Relaxed structures from a DFT study of these cases:
- bulk polar (Pca21) Hf0.5Zr0.5O2; ordered alloy, stress-free
- bulk fcc Ir; stress-free
- a shorted capacitor of polar (Pca21) Hf0.5Zr0.5O2 (111) between Ir(111) electrodes; 6 cation planes thick, ordered alloy, fcc Ir strained to fit the film, abrupt single-domain model

They can include metastable forms, forms that only their symmetry keeps from distorting, and reference structures, such as a clean host or a free molecule. Many lattices were held, and may come from another functional. Learned potentials proposed many of the starting structures, and made any amorphous part.

A periodic stack of film and electrode (12 Hf, 35 Ir, 48 O and 12 Zr atoms), relaxed in r2SCAN+rVV10 with its third lattice vector free:
107
Lattice="-3.4862 6.227 0 -7.2698 0 0 -3.0736 -1.5907 29.2543" pbc="T T T"
Hf -8.97 3.232 0.168
O -3.445 2.001 0.497
O -9.08 5.319 0.906
O -6.991 3.06 0.966
O -0.677 0.411 1.629
O -4.601 3.751 1.893
O -3.355 -0.026 2.039
O -9.152 3.202 2.286
O -5.489 1.163 2.732
Hf -3.557 2.018 2.724
Zr -7.292 2.092 2.845
Zr -8.684 5.258 2.966
Hf -5.177 5.344 3.044
O -6.935 4.105 3.489
O -1.771 1.188 3.77
O -10.514 5.121 3.845
O -4.117 2.529 4.604
O -8.087 5.84 4.931
O -6.846 2.106 5.034
O -5.363 5.323 5.185
O -8.976 3.292 5.638
Hf -7.025 4.132 5.696
Zr -3.518 4.21 5.8
Zr -8.691 1.157 5.887
Hf -5.177 1.244 5.994
O -6.956 -0.004 6.421
O -5.243 3.325 6.727
O -3.232 1.017 6.804
O -7.599 4.631 7.58
O -8.087 1.74 7.863
O -10.322 4.224 7.972
O -5.366 1.212 8.127
Hf -7.037 0.027 8.641
O -5.194 5.416 8.563
Zr -3.52 0.097 8.753
Zr -4.907 3.289 8.838
Hf -8.66 3.363 8.94
O -3.173 2.112 9.371
O -8.743 5.447 9.69
O -6.713 3.131 9.766
O -7.628 0.539 10.521
O -4.269 3.906 10.762
O -3.052 0.085 10.916
O -8.84 3.338 11.084
O -5.195 1.296 11.538
Hf -3.251 2.145 11.556
Zr -7.029 2.197 11.692
Zr -8.377 5.385 11.793
Hf -4.859 5.466 11.929
O -6.605 4.216 12.355
O -8.795 1.337 12.65
O -10.178 5.35 12.74
O -3.943 2.825 13.315
O -4.153 -0.189 13.707
O -6.619 2.192 13.839
O -1.538 -0.732 14.107
O -8.637 3.542 14.352
Hf -6.752 4.28 14.532
Hf -4.892 1.383 14.689
Zr -10.505 4.27 14.693
Zr -8.341 1.286 14.753
O -6.479 0.138 15.286
O -10.258 1.723 15.393
O -5.073 3.378 15.447
Ir -5.897 0.538 17.324
Ir -3.197 1.468 17.431
Ir -7.896 2.373 17.446
Ir -7.323 4.996 17.396
Ir -8.478 -0.309 17.485
Ir -5.266 3.273 17.469
Ir -9.911 4.148 17.507
Ir -4.315 0.287 19.566
Ir -8.961 1.183 19.641
Ir -6.335 2.046 19.597
Ir -11.006 2.944 19.627
Ir -5.783 4.722 19.632
Ir -6.93 -0.601 19.67
Ir -8.37 3.86 19.673
Ir -10.033 0.001 21.845
Ir -4.794 1.781 21.844
Ir -11.475 4.451 21.845
Ir -5.371 -0.881 21.859
Ir -7.407 0.902 21.854
Ir -9.44 2.669 21.863
Ir -6.831 3.559 21.859
Ir -8.471 -0.274 23.996
Ir -3.847 -1.179 24.083
Ir -5.844 0.62 24.103
Ir -10.527 1.484 24.075
Ir -7.878 2.392 24.087
Ir -5.273 3.268 24.063
Ir -9.928 4.162 24.082
Ir -6.951 -0.57 26.225
Ir -8.925 1.194 26.206
Ir -10.99 2.983 26.206
Ir -13.006 4.799 26.175
Ir -4.294 0.29 26.279
Ir -6.365 2.118 26.314
Ir -8.408 3.87 26.333
O -10.985 2.902 28.184
O -4.151 0.06 28.33
O -6.4 2.552 28.427
O -8.578 3.754 28.68
O -8.724 -0.42 28.78
Hf -6.621 4.596 29.022
Zr -8.271 1.572 29.171
Zr -10.477 4.63 29.182
